Relaxed point defects in SrGaTaO5 (C2/c)

Each is one defect in a periodic cell, named by the atoms that it adds and removes. Nearby atoms may have rearranged, and its site needn't be the most stable one. Unless it was free, the lattice is the bulk crystal's, which may come from another functional.

O in place of one Sr atom (Ga10O51Sr9Ta10, charge -3, atomic moments summing to 0.9 μB), loosely relaxed in r2SCAN:
80
Lattice="6.5251 4.6195 -6.8097 7.2991 4.6195 6.8667 10.3682 -4.6195 0.0428" pbc="T T T"
Ga 12.712 1.709 -5.06
Sr 9.24 3.038 -5.125
O 16.217 0.506 -5.024
O 4.651 2.742 -4.065
O 13.622 0.554 -3.956
O 11.555 2.737 -4.03
O 10.067 5.148 -3.955
Ta 11.895 4.603 -3.37
Ta 15.436 0.021 -3.33
O 10.252 -0.552 -2.828
O 8.75 1.874 -2.789
O 6.807 4.005 -2.711
O 13.65 4.06 -2.683
O 12.255 6.464 -2.675
O 15.74 1.746 -2.47
Ga 11.124 -1.735 -1.698
O 7.712 -0.571 -1.687
O 14.555 -0.62 -1.653
Sr 4.205 1.528 -1.68
Sr 18.093 1.547 -1.66
O 11.082 4.035 -1.657
Sr 14.654 6.161 -1.685
Sr 11.001 1.565 -1.57
Ga 14.581 2.877 -1.63
Ga 21.491 2.904 -1.614
O 18.099 4.033 -1.594
Ga 7.698 2.801 -1.54
O 10.02 -2.874 -0.798
O 5.129 -0.479 -0.577
O 12.009 -0.544 -0.613
O 6.39 1.86 -0.639
O 13.424 1.858 -0.599
O 10.022 6.48 -0.607
O 16.991 6.455 -0.595
O 22.388 4.033 -0.45
O 8.554 4.106 -0.527
O 15.492 4.06 -0.54
O 8.722 1.321 -0.099
Ta 13.8 -0.02 0.022
Ta 10.356 -4.585 0.057
Ta 7.081 0.003 0.081
Ta 10.374 4.589 0.078
Ta 17.306 4.59 0.084
O 7.056 -1.953 0.493
O 1.838 0.538 0.562
O 12.192 5.155 0.645
O 15.609 0.523 0.652
O 14.223 7.348 0.715
O 14.128 -1.861 0.752
O 17.636 2.72 0.761
O 10.736 2.786 0.797
O 19.054 5.082 0.802
O 8.643 -0.17 1.35
O 6.11 0.556 1.743
Ga 9.526 1.558 1.673
Sr 6.09 3.023 1.728
Ga 13.004 -2.907 1.78
O 13.037 0.535 1.753
Ga 16.504 1.68 1.776
Sr 12.985 3.006 1.843
Sr 19.997 3.027 1.849
O 9.613 5.195 1.774
O 16.461 5.188 1.753
Ga 13.075 6.347 1.754
O 8.45 2.724 2.712
O 15.382 2.748 2.775
O 11.995 -1.871 2.892
O 17.388 0.501 2.887
O 13.901 5.122 2.88
O 10.58 0.798 3.003
Ta 12.242 -0.013 3.45
Ta 8.835 4.535 3.455
Ta 15.72 4.62 3.463
O 14.142 -0.521 4.071
O 10.639 3.998 4.053
O 12.75 1.849 4.201
O 19.547 1.817 4.158
Sr 14.994 1.566 5.203
Ga 11.626 2.9 5.213
O 8.086 3.985 5.159

O in place of one Sr atom (Ga10O51Sr9Ta10, charge +3, atomic moments summing to 2.6 μB), loosely relaxed in r2SCAN:
80
Lattice="6.5251 4.6195 -6.8097 7.2991 4.6195 6.8667 10.3682 -4.6195 0.0428" pbc="T T T"
Sr 9.223 3.031 -5.192
Ga 12.673 1.679 -5.114
O 16.202 0.642 -5.031
O 4.586 2.825 -4.117
O 11.553 2.783 -4.148
O 10.119 5.131 -4.069
O 13.49 0.563 -3.896
Ta 15.34 0.121 -3.454
Ta 11.871 4.633 -3.494
Ta 8.468 0.03 -3.41
O 10.283 -0.555 -2.863
O 8.858 1.868 -2.744
O 12.229 6.467 -2.747
O 6.583 3.974 -2.594
O 15.677 1.798 -2.533
O 13.489 3.986 -2.516
Sr 11.31 1.554 -1.853
Sr 4.286 1.593 -1.836
Ga 11.137 -1.735 -1.742
Ga 7.718 2.835 -1.685
O 11.174 4.038 -1.701
O 17.984 4.047 -1.695
O 14.531 -0.574 -1.636
O 7.772 -0.524 -1.619
Sr 17.984 1.525 -1.615
Ga 11.224 7.504 -1.62
Ga 14.595 2.857 -1.542
Sr 14.422 6.157 -1.435
O 10.039 -2.816 -0.79
O 12.2 -0.587 -0.771
O 5.021 -0.566 -0.654
O 8.749 4.046 -0.738
O 16.874 6.447 -0.641
O 10.025 6.51 -0.638
O 6.764 1.781 -0.508
O 13.471 1.845 -0.5
O 15.444 4.063 -0.471
O 22.418 4.077 -0.481
Ta 6.748 -0.176 -0.049
Ta 10.378 -4.529 0.067
Ta 17.264 4.597 0.061
Ta 10.414 4.726 0.087
Ta 13.835 0.015 0.166
O 1.852 0.551 0.513
O 7.184 -1.936 0.575
O 12.227 5.218 0.609
O 15.618 0.532 0.721
O 17.626 2.741 0.727
O 10.811 2.769 0.671
O 19.062 5.128 0.66
O 14.207 -1.849 0.78
O 8.997 0.323 0.844
O 14.19 7.434 0.785
Ga 2.652 1.708 1.661
Ga 9.631 2.02 1.742
O 9.554 5.121 1.714
O 9.603 -0.499 1.773
O 6.367 0.5 1.761
O 12.843 0.502 1.75
Ga 16.521 1.743 1.808
Sr 6.144 3.023 1.759
Sr 19.926 3.045 1.822
Sr 13.076 3.059 1.793
O 16.485 5.189 1.751
Ga 13.076 6.4 1.811
O 10.248 0.339 2.664
O 8.419 2.716 2.811
O 15.372 2.772 2.824
O 12.054 -1.953 2.922
O 17.391 0.557 2.923
O 13.917 5.198 2.954
Ta 12.478 -0.184 3.54
Ta 8.786 4.627 3.54
O 10.649 4.043 3.947
O 14.231 -0.533 4.064
O 12.515 1.766 4.056
O 19.601 1.828 4.141
Ga 11.42 2.827 5.081
Sr 15.06 1.593 5.183
O 8.097 3.991 5.182

O in place of one Ga atom (Ga9O51Sr10Ta10, charge +1, atomic moments summing to 1.7 μB), loosely relaxed in r2SCAN:
80
Lattice="6.5251 4.6195 -6.8097 7.2991 4.6195 6.8667 10.3682 -4.6195 0.0428" pbc="T T T"
O 16.174 0.623 -5.056
Ga 12.661 1.703 -5.098
Sr 9.23 3.068 -5.076
O 4.637 2.77 -4.057
O 11.555 2.787 -4.114
O 10.18 5.211 -4.075
O 13.583 0.535 -4.02
Ta 15.366 0.023 -3.371
Ta 11.918 4.588 -3.36
O 10.266 -0.524 -2.792
O 6.785 4.067 -2.785
O 8.784 1.864 -2.725
O 15.716 1.866 -2.676
O 13.699 4.056 -2.724
O 12.3 6.481 -2.715
O 7.698 -0.578 -1.679
O 14.566 -0.536 -1.65
Sr 4.253 1.606 -1.702
Ga 7.677 2.893 -1.668
O 11.076 4.085 -1.728
O 17.965 4.083 -1.743
Ga 11.095 -1.67 -1.637
Sr 18.046 1.55 -1.615
Ga 14.584 2.876 -1.632
Ga 11.22 7.433 -1.59
Sr 14.49 6.135 -1.465
Sr 10.985 1.568 -1.445
O 6.534 1.842 -0.653
O 9.966 6.514 -0.662
O 10.002 -2.762 -0.647
O 5.08 -0.587 -0.611
O 13.438 1.846 -0.622
O 16.884 6.468 -0.593
O 12 -0.581 -0.485
O 15.467 4.018 -0.475
O 8.539 4.06 -0.533
O 22.396 4.062 -0.46
Ta 0.024 0.007 0.008
Ta 6.828 -0.028 0.007
Ta 13.809 0.011 0.039
O 8.848 0.35 0.101
Ta 10.376 4.544 0.083
Ta 17.276 4.608 0.052
O 1.836 0.578 0.543
O 19.103 5.168 0.59
O 12.199 5.28 0.567
O 7.269 -1.869 0.695
O 14.219 -1.833 0.734
O 15.568 0.573 0.724
O 17.66 2.762 0.741
O 10.866 2.875 0.661
O 14.208 7.427 0.795
Ga 13.068 -2.875 1.716
Sr 9.595 -1.516 1.716
Sr 6.169 3.032 1.69
Sr 13.047 3.064 1.733
Sr 20.049 3.059 1.665
O 6.355 0.57 1.753
O 12.905 0.568 1.764
Ga 16.54 1.723 1.789
O 9.599 5.188 1.784
O 16.536 5.194 1.762
Ga 13.059 6.356 1.779
O 9.401 1.692 2.331
O 11.945 -1.82 2.775
O 15.414 2.753 2.824
O 17.433 0.5 2.873
O 8.49 2.556 2.935
O 13.942 5.155 2.877
O 9.934 0.832 3.245
Ta 12.532 -0.068 3.527
Ta 15.766 4.632 3.457
Ta 8.876 4.76 3.523
O 14.228 -0.561 4.068
O 12.613 1.808 4.147
O 10.625 4.076 4.063
O 19.563 1.898 4.218
O 8.044 4.026 5.138
Ga 11.463 2.854 5.155
Sr 15.016 1.593 5.259

O in place of one Ga atom (Ga9O51Sr10Ta10, charge +3), loosely relaxed in r2SCAN:
80
Lattice="6.5251 4.6195 -6.8097 7.2991 4.6195 6.8667 10.3682 -4.6195 0.0428" pbc="T T T"
Ta 6.559 4.596 -6.787
O 16.19 0.614 -5.059
Ga 12.656 1.706 -5.071
Sr 9.245 3.083 -5.102
O 4.64 2.767 -4.061
O 11.55 2.782 -4.066
O 13.586 0.543 -4.006
O 10.184 5.213 -4.019
Ta 15.373 0.025 -3.377
Ta 11.904 4.57 -3.284
O 10.33 -0.515 -2.861
O 6.779 4.049 -2.769
O 8.81 1.868 -2.733
O 15.723 1.864 -2.683
O 13.711 4.052 -2.735
O 12.322 6.451 -2.659
O 17.965 4.084 -1.788
O 14.565 -0.529 -1.651
Sr 4.279 1.619 -1.748
Ga 7.683 2.878 -1.675
Ga 11.087 -1.655 -1.634
Sr 18.023 1.537 -1.634
Ga 14.587 2.864 -1.631
O 11.121 4.046 -1.624
Ga 11.251 7.43 -1.556
O 8.004 -0.526 -1.486
Sr 11.036 1.563 -1.512
Sr 14.539 6.123 -1.505
O 10.021 -2.791 -0.66
O 5.103 -0.608 -0.683
O 6.568 1.812 -0.635
O 13.423 1.855 -0.613
O 9.991 6.479 -0.633
O 16.891 6.46 -0.635
O 11.971 -0.559 -0.472
O 8.563 4.037 -0.532
O 15.487 4.02 -0.496
O 8.759 0.108 -0.352
O 22.389 4.063 -0.431
Ta 13.803 0.009 0.024
Ta 17.306 4.593 -0.017
Ta 6.715 -0.014 0.088
Ta 10.324 4.614 0.114
O 1.844 0.544 0.554
O 19.098 5.187 0.594
O 7.25 -1.831 0.728
O 14.199 -1.844 0.715
O 17.647 2.779 0.747
O 12.168 5.188 0.664
O 15.533 0.603 0.763
O 10.752 2.811 0.8
O 14.193 7.381 0.787
Sr 9.64 -1.542 1.654
Ga 2.709 1.719 1.676
Sr 20.015 3.09 1.732
O 16.53 5.225 1.714
O 6.304 0.593 1.793
O 12.907 0.556 1.765
Ga 16.523 1.752 1.815
Sr 13.062 3.032 1.791
Sr 6.063 3.079 1.768
O 9.557 5.206 1.788
Ga 13.074 6.318 1.823
O 9.335 1.798 1.994
O 8.505 2.665 2.656
O 11.965 -1.838 2.781
O 17.417 0.54 2.911
O 9.958 1.002 2.865
O 15.414 2.783 2.907
O 13.961 5.132 2.966
Ta 15.854 4.681 3.364
Ta 12.6 -0.106 3.505
Ta 8.846 4.795 3.56
O 10.606 4.061 4.02
O 14.292 -0.597 4.053
O 12.636 1.778 4.137
O 19.579 1.912 4.239
Ga 11.443 2.824 5.083
O 8.045 3.986 5.125
Sr 15.015 1.571 5.309

O in place of one Ga atom (Ga9O51Sr10Ta10, charge -1), loosely relaxed in r2SCAN:
80
Lattice="6.5251 4.6195 -6.8097 7.2991 4.6195 6.8667 10.3682 -4.6195 0.0428" pbc="T T T"
O 16.142 0.627 -5.065
Ga 12.663 1.717 -5.11
Sr 9.244 3.067 -5.125
O 4.639 2.776 -4.074
O 11.542 2.781 -4.12
O 10.107 5.201 -4.057
O 13.557 0.529 -4.009
Ta 15.348 0.026 -3.373
Ta 11.897 4.609 -3.413
O 6.782 4.084 -2.806
O 12.266 6.511 -2.758
O 10.186 -0.552 -2.732
O 8.748 1.839 -2.717
O 15.689 1.867 -2.662
O 13.65 4.057 -2.701
O 7.451 -0.626 -1.828
O 11.011 4.093 -1.782
Ga 11.113 -1.723 -1.67
Ga 7.664 2.911 -1.679
Ga 11.147 7.487 -1.669
O 14.572 -0.536 -1.642
Sr 4.239 1.582 -1.599
Sr 18.045 1.558 -1.634
Ga 14.557 2.883 -1.623
O 18.001 4.01 -1.645
Sr 14.533 6.144 -1.554
Sr 10.924 1.535 -1.413
O 9.97 -2.768 -0.684
O 6.537 1.861 -0.664
O 9.955 6.53 -0.683
O 13.432 1.84 -0.603
O 16.899 6.452 -0.602
O 5.051 -0.57 -0.47
O 12.024 -0.621 -0.518
O 15.462 4.025 -0.485
O 8.5 4.084 -0.527
O 22.388 4.055 -0.498
Ta 10.364 -4.591 0.034
Ta 7.016 -0.001 0.007
Ta 10.378 4.564 0.019
Ta 13.809 0.011 0.069
Ta 17.263 4.606 0.091
O 8.802 0.369 0.253
O 1.81 0.615 0.536
O 12.186 5.309 0.515
O 10.893 2.901 0.563
O 19.105 5.156 0.61
O 7.301 -1.889 0.694
O 15.591 0.542 0.713
O 14.225 -1.826 0.777
O 17.656 2.744 0.771
O 14.217 7.442 0.762
Sr 6.282 2.997 1.644
Ga 13.031 -2.849 1.74
Sr 9.582 -1.426 1.723
O 6.274 0.559 1.739
Sr 20.034 3.032 1.681
Ga 13.048 6.383 1.722
O 12.89 0.573 1.758
Ga 16.554 1.678 1.802
Sr 12.962 3.067 1.776
O 9.64 5.169 1.767
O 16.545 5.187 1.784
O 9.944 1.85 2.504
O 11.891 -1.806 2.769
O 17.479 0.439 2.84
O 15.407 2.719 2.794
O 13.944 5.166 2.764
O 8.758 2.539 3.031
O 10.205 0.631 3.295
Ta 12.324 0.012 3.533
Ta 8.94 4.642 3.492
Ta 15.694 4.598 3.471
O 14.072 -0.519 4.092
O 10.714 4.139 4.106
O 12.614 1.859 4.161
O 19.567 1.856 4.187
O 8.057 4.044 5.143
Sr 14.949 1.575 5.229
Ga 11.53 2.913 5.239

O in place of one Ga atom (Ga9O51Sr10Ta10, charge -3), loosely relaxed in r2SCAN:
80
Lattice="6.5251 4.6195 -6.8097 7.2991 4.6195 6.8667 10.3682 -4.6195 0.0428" pbc="T T T"
Sr 9.279 3.034 -5.162
O 16.166 0.592 -5.086
Ga 12.71 1.744 -5.073
O 4.642 2.783 -4.098
O 11.533 2.755 -4.101
O 13.589 0.545 -3.983
O 10.156 5.167 -4.04
Ta 15.382 0.018 -3.391
Ta 11.924 4.563 -3.366
O 10.151 -0.586 -2.754
O 13.72 3.969 -2.813
O 6.807 4.058 -2.834
O 8.752 1.836 -2.726
O 15.745 1.837 -2.66
O 12.302 6.391 -2.615
Sr 14.821 6.086 -2.001
O 7.471 -0.63 -1.804
Ga 11.137 -1.769 -1.74
Ga 7.654 2.895 -1.679
Ga 14.589 2.851 -1.653
O 11.104 4.004 -1.718
Ga 11.127 7.489 -1.68
O 14.607 -0.508 -1.644
Sr 4.245 1.633 -1.593
Sr 18.072 1.561 -1.622
O 18.328 3.985 -1.488
Sr 10.821 1.479 -1.301
O 10.026 -2.806 -0.698
O 6.538 1.867 -0.653
O 15.576 4.045 -0.652
O 9.996 6.503 -0.651
O 16.975 6.453 -0.652
O 12.02 -0.61 -0.586
O 13.43 1.876 -0.602
O 8.56 4.097 -0.642
O 22.397 4.055 -0.504
O 5.086 -0.569 -0.432
Ta 10.372 4.536 0.047
Ta 7.023 0.036 0.052
Ta 13.787 0.033 0.058
Ta 17.32 4.617 0.072
O 8.83 0.38 0.245
O 1.833 0.545 0.557
O 12.145 5.213 0.641
O 7.33 -1.867 0.722
O 14.147 -1.839 0.729
O 15.585 0.551 0.713
O 10.794 2.862 0.663
O 19.09 5.17 0.741
O 17.638 2.749 0.775
O 14.227 7.398 0.754
Sr 9.649 -1.474 1.673
O 12.931 0.547 1.739
Ga 2.677 1.706 1.708
Sr 20.017 3.029 1.727
O 9.516 5.207 1.706
O 16.491 5.169 1.748
Ga 13.054 6.369 1.717
O 6.259 0.589 1.772
Ga 16.525 1.72 1.817
Sr 12.871 3.053 1.871
Sr 5.879 3.094 1.967
O 8.103 2.841 2.591
O 15.311 2.77 2.729
O 11.939 -1.93 2.813
O 13.908 5.19 2.827
O 17.342 0.645 3.047
O 9.478 2.717 3.06
O 10.414 0.238 3.214
Ta 8.91 4.576 3.422
Ta 12.19 -0.026 3.499
Ta 15.665 4.6 3.466
O 14.238 -0.61 3.918
O 19.614 1.866 4.139
O 10.823 4.306 4.143
O 12.631 1.84 4.157
Sr 15.026 1.531 5.08
O 8.123 3.988 5.149
Ga 11.579 2.979 5.195
Ta 7.319 4.585 6.82

O in place of one Ga atom (Ga9O51Sr10Ta10, charge -5), loosely relaxed in r2SCAN:
80
Lattice="6.5251 4.6195 -6.8097 7.2991 4.6195 6.8667 10.3682 -4.6195 0.0428" pbc="T T T"
Sr 9.385 3.031 -5.279
O 16.109 0.661 -5.076
Ga 12.657 1.8 -5.062
O 13.542 0.541 -4.059
O 4.597 2.794 -4.131
O 11.555 2.807 -4.007
O 10.196 5.207 -4.04
Ta 15.31 0.036 -3.38
Ta 11.978 4.636 -3.338
O 8.721 1.891 -2.766
O 13.793 4.015 -2.806
O 6.755 4.102 -2.83
O 10.096 -0.528 -2.723
O 12.393 6.452 -2.665
O 15.62 1.781 -2.584
O 16.901 4.011 -2.016
O 7.425 -0.627 -1.833
Ga 11.095 -1.709 -1.715
O 14.502 -0.57 -1.683
Sr 4.178 1.595 -1.738
Sr 18.039 1.636 -1.67
Ga 7.619 2.934 -1.707
Ga 21.51 2.921 -1.734
O 11.154 4.068 -1.698
Ga 14.63 2.941 -1.54
Sr 10.837 1.552 -1.373
O 19.034 4.214 -1.245
O 10.034 6.464 -0.801
O 9.98 -2.763 -0.675
O 6.492 1.883 -0.702
O 8.532 4.13 -0.658
O 16.908 6.483 -0.739
O 13.373 1.846 -0.637
O 11.921 -0.564 -0.501
O 4.972 -0.511 -0.483
O 22.342 4.053 -0.467
O 15.286 3.988 -0.191
Ta 17.269 4.587 -0.145
Ta 7.007 0.04 -0.034
Ta 13.741 0.036 0.08
Ta 10.343 4.59 0.058
O 8.787 0.426 0.214
O 1.795 0.592 0.61
O 15.612 0.567 0.59
O 17.656 2.751 0.64
O 10.754 2.899 0.643
O 14.144 -1.868 0.668
O 7.277 -1.844 0.689
O 12.105 5.241 0.676
O 18.815 5.327 0.915
O 14.231 7.48 0.858
Sr 20.083 3.188 1.398
Sr 9.698 -1.385 1.619
O 6.282 0.582 1.744
Ga 16.463 1.802 1.678
O 16.392 5.181 1.7
O 9.509 5.375 1.676
Ga 13.056 6.382 1.727
Ga 13.063 -2.863 1.777
O 13.066 0.495 1.794
Sr 12.898 3.02 1.78
Sr 5.97 3.115 1.875
O 8.273 3.048 2.608
O 15.307 2.799 2.699
O 10.619 0.672 2.756
O 11.933 -1.879 2.855
O 13.812 5.195 2.9
O 17.292 0.759 2.963
Ta 8.758 4.671 3.342
Ta 15.665 4.659 3.371
Ta 12.127 -0.001 3.63
O 14.358 -0.607 3.739
O 10.58 4.078 3.994
O 12.676 1.916 4.126
O 19.567 1.938 4.175
Sr 8.67 1.414 4.291
Sr 15.018 1.532 5.001
Ga 11.563 2.982 5.143
O 8.056 4.082 5.146
Ta 7.3 4.603 6.844

O in place of one Ga atom (Ga9O51Sr10Ta10, charge +2, atomic moments summing to 0.9 μB), loosely relaxed in r2SCAN:
80
Lattice="6.5251 4.6195 -6.8097 7.2991 4.6195 6.8667 10.3682 -4.6195 0.0428" pbc="T T T"
Ta 6.554 4.612 -6.803
O 16.178 0.635 -5.068
Ga 12.66 1.7 -5.077
Sr 9.24 3.099 -5.109
O 4.644 2.776 -4.051
O 11.551 2.791 -4.1
O 10.188 5.222 -4.084
O 13.586 0.538 -4.005
Ta 15.385 0.034 -3.383
Ta 11.895 4.594 -3.311
O 10.329 -0.513 -2.867
O 6.795 4.054 -2.795
O 8.813 1.87 -2.735
O 15.739 1.877 -2.695
O 13.687 4.054 -2.73
O 12.298 6.472 -2.69
O 17.989 4.071 -1.765
Ga 11.099 -1.66 -1.654
Sr 4.259 1.624 -1.746
Ga 7.691 2.888 -1.676
Ga 14.604 2.881 -1.653
O 11.058 4.095 -1.709
O 14.595 -0.519 -1.648
Sr 18.056 1.53 -1.614
Ga 11.214 7.421 -1.564
O 8.01 -0.532 -1.495
Sr 11.073 1.591 -1.539
Sr 14.494 6.129 -1.468
O 10.015 -2.771 -0.668
O 5.095 -0.611 -0.675
O 6.559 1.802 -0.668
O 13.459 1.857 -0.633
O 9.968 6.498 -0.64
O 16.891 6.465 -0.619
O 11.999 -0.559 -0.504
O 8.525 4.044 -0.519
O 15.491 4.026 -0.499
O 22.394 4.066 -0.459
O 8.761 0.109 -0.361
Ta 13.816 0.022 0.022
Ta 17.31 4.594 -0.013
Ta 6.717 -0.016 0.072
Ta 10.359 4.515 0.121
O 1.839 0.571 0.534
O 10.847 2.828 0.634
O 12.182 5.237 0.645
O 19.106 5.178 0.592
O 7.251 -1.838 0.713
O 14.22 -1.83 0.709
O 15.545 0.603 0.77
O 17.64 2.786 0.766
O 14.2 7.412 0.807
Sr 9.628 -1.519 1.661
Ga 2.706 1.744 1.651
Sr 6.126 3.076 1.738
Sr 13.032 3.054 1.745
Sr 20.045 3.053 1.687
O 16.534 5.235 1.716
O 6.331 0.603 1.77
O 12.897 0.567 1.752
Ga 16.525 1.75 1.831
O 9.555 5.174 1.788
Ga 13.073 6.335 1.819
O 9.295 1.66 2.272
O 11.957 -1.825 2.761
O 17.41 0.531 2.921
O 8.439 2.561 2.913
O 15.408 2.788 2.905
O 13.965 5.142 2.958
O 9.877 0.834 3.171
Ta 15.856 4.686 3.363
Ta 12.572 -0.091 3.497
Ta 8.856 4.759 3.533
O 14.264 -0.578 4.045
O 10.626 4.074 4.029
O 12.628 1.788 4.136
O 19.573 1.892 4.222
Ga 11.435 2.824 5.088
O 8.053 4.003 5.146
Sr 15.017 1.567 5.29

O in place of one Ga atom (Ga9O51Sr10Ta10, charge -2, atomic moments summing to 0.9 μB), loosely relaxed in r2SCAN:
80
Lattice="6.5251 4.6195 -6.8097 7.2991 4.6195 6.8667 10.3682 -4.6195 0.0428" pbc="T T T"
O 16.144 0.627 -5.073
Ga 12.682 1.745 -5.102
Sr 9.256 3.044 -5.126
O 4.621 2.808 -4.116
O 11.528 2.77 -4.112
O 13.559 0.566 -3.99
O 10.135 5.186 -3.998
Ta 15.354 0.044 -3.404
Ta 11.91 4.569 -3.369
O 13.706 4.012 -2.805
O 6.767 4.082 -2.822
O 10.099 -0.576 -2.726
O 8.725 1.859 -2.737
O 15.704 1.855 -2.651
O 12.332 6.429 -2.674
Sr 14.78 6.182 -2.001
O 7.451 -0.618 -1.811
Ga 11.144 -1.726 -1.721
O 14.558 -0.532 -1.653
Sr 4.222 1.567 -1.718
Ga 7.627 2.913 -1.688
O 11.085 4.032 -1.713
Sr 18.021 1.573 -1.605
Ga 14.544 2.876 -1.642
O 18.224 4.024 -1.575
Ga 11.235 7.434 -1.609
Sr 10.801 1.505 -1.301
O 6.514 1.879 -0.654
O 15.535 4.075 -0.656
O 9.972 6.527 -0.687
O 10.051 -2.77 -0.648
O 13.405 1.868 -0.597
O 8.505 4.11 -0.61
O 16.94 6.465 -0.643
O 11.976 -0.574 -0.515
O 5.045 -0.535 -0.526
O 22.413 4.076 -0.493
Ta 6.99 0.027 0.025
Ta 13.792 0.019 0.028
Ta 10.332 4.556 0.056
Ta 17.268 4.629 0.066
O 8.79 0.385 0.269
O 1.828 0.553 0.627
O 12.118 5.23 0.626
O 7.304 -1.878 0.677
O 14.164 -1.831 0.732
O 15.576 0.555 0.696
O 17.603 2.764 0.748
O 10.724 2.877 0.68
O 19.052 5.175 0.71
O 14.216 7.404 0.758
Sr 9.656 -1.501 1.585
O 6.222 0.563 1.742
Ga 2.71 1.725 1.72
Sr 6.129 3.053 1.748
Sr 19.98 3.065 1.742
O 16.455 5.181 1.743
O 9.514 5.278 1.698
Ga 13.029 6.376 1.71
O 12.939 0.563 1.784
Ga 16.465 1.757 1.789
Sr 12.759 3.06 1.94
O 15.26 2.798 2.71
O 11.974 -1.87 2.838
O 8.27 2.968 2.755
O 13.844 5.209 2.865
O 17.311 0.712 3.037
O 10.398 0.262 3.192
O 10.324 1.631 3.166
Ta 8.805 4.606 3.372
Ta 15.631 4.62 3.457
Ta 12.541 -0.092 3.56
O 14.305 -0.608 3.988
O 10.672 4.083 3.998
O 19.61 1.94 4.143
O 12.718 1.771 4.248
Sr 15.138 1.593 5.116
Ga 11.556 2.926 5.176
O 8.151 4.078 5.194
Ta 7.35 4.599 6.848

O in place of one Ga atom (Ga9O51Sr10Ta10, charge -4, atomic moments summing to 0.9 μB), loosely relaxed in r2SCAN:
80
Lattice="6.5251 4.6195 -6.8097 7.2991 4.6195 6.8667 10.3682 -4.6195 0.0428" pbc="T T T"
Sr 9.314 3.08 -5.227
O 16.157 0.658 -5.094
Ga 12.65 1.754 -5.139
O 4.621 2.785 -4.155
O 13.564 0.541 -4.09
O 11.547 2.812 -4.135
O 10.153 5.21 -4.045
Ta 15.339 0.034 -3.429
Ta 11.927 4.597 -3.368
O 6.78 4.101 -2.858
O 13.703 4.023 -2.76
O 10.154 -0.504 -2.714
O 8.748 1.894 -2.732
O 12.346 6.445 -2.686
O 15.619 1.786 -2.638
O 7.478 -0.58 -1.836
Ga 11.139 -1.716 -1.727
O 14.543 -0.589 -1.717
Sr 4.203 1.566 -1.745
Sr 18.059 1.656 -1.696
Ga 21.531 2.921 -1.706
Ga 7.633 2.955 -1.702
O 11.083 4.024 -1.735
O 16.248 4.066 -1.698
Ga 14.605 2.938 -1.557
O 18.593 4.137 -1.498
Sr 10.789 1.506 -1.232
O 10.015 6.528 -0.751
O 10.003 -2.747 -0.696
O 13.371 1.815 -0.708
O 6.52 1.898 -0.684
O 16.919 6.497 -0.678
O 8.533 4.15 -0.64
O 11.979 -0.599 -0.504
O 5.036 -0.523 -0.536
O 22.382 4.088 -0.504
Ta 7.006 0.045 -0.009
Ta 13.803 0.015 -0.004
O 15.126 3.933 0.048
Ta 10.37 4.597 0.036
Ta 17.193 4.608 -0.035
O 8.799 0.412 0.257
O 1.83 0.605 0.546
O 15.633 0.576 0.561
O 17.623 2.76 0.64
O 12.153 5.28 0.572
O 7.288 -1.853 0.66
O 14.192 -1.847 0.677
O 10.807 2.938 0.703
O 18.961 5.216 0.723
O 14.243 7.47 0.768
Sr 20 3.105 1.603
Ga 13.071 -2.857 1.731
Sr 9.634 -1.4 1.729
O 6.264 0.58 1.736
O 13.098 0.598 1.714
Ga 16.48 1.767 1.694
Sr 13.044 3.102 1.665
O 16.516 5.227 1.744
O 9.555 5.316 1.675
Ga 13.07 6.399 1.678
Sr 6.064 3.09 1.809
O 15.381 2.806 2.737
O 8.33 2.96 2.679
O 11.957 -1.85 2.789
O 13.895 5.222 2.822
O 17.341 0.684 2.903
O 10.574 0.487 3.032
Ta 8.809 4.615 3.329
Ta 15.703 4.669 3.424
Ta 12.309 0.064 3.467
O 14.348 -0.548 3.822
O 10.611 4.086 4.02
O 12.726 1.945 4.092
O 19.584 1.947 4.113
Sr 8.375 1.544 4.61
Sr 15.053 1.586 5.051
Ga 11.57 2.943 5.136
O 8.076 4.087 5.127
Ta 17.683 0.018 6.852
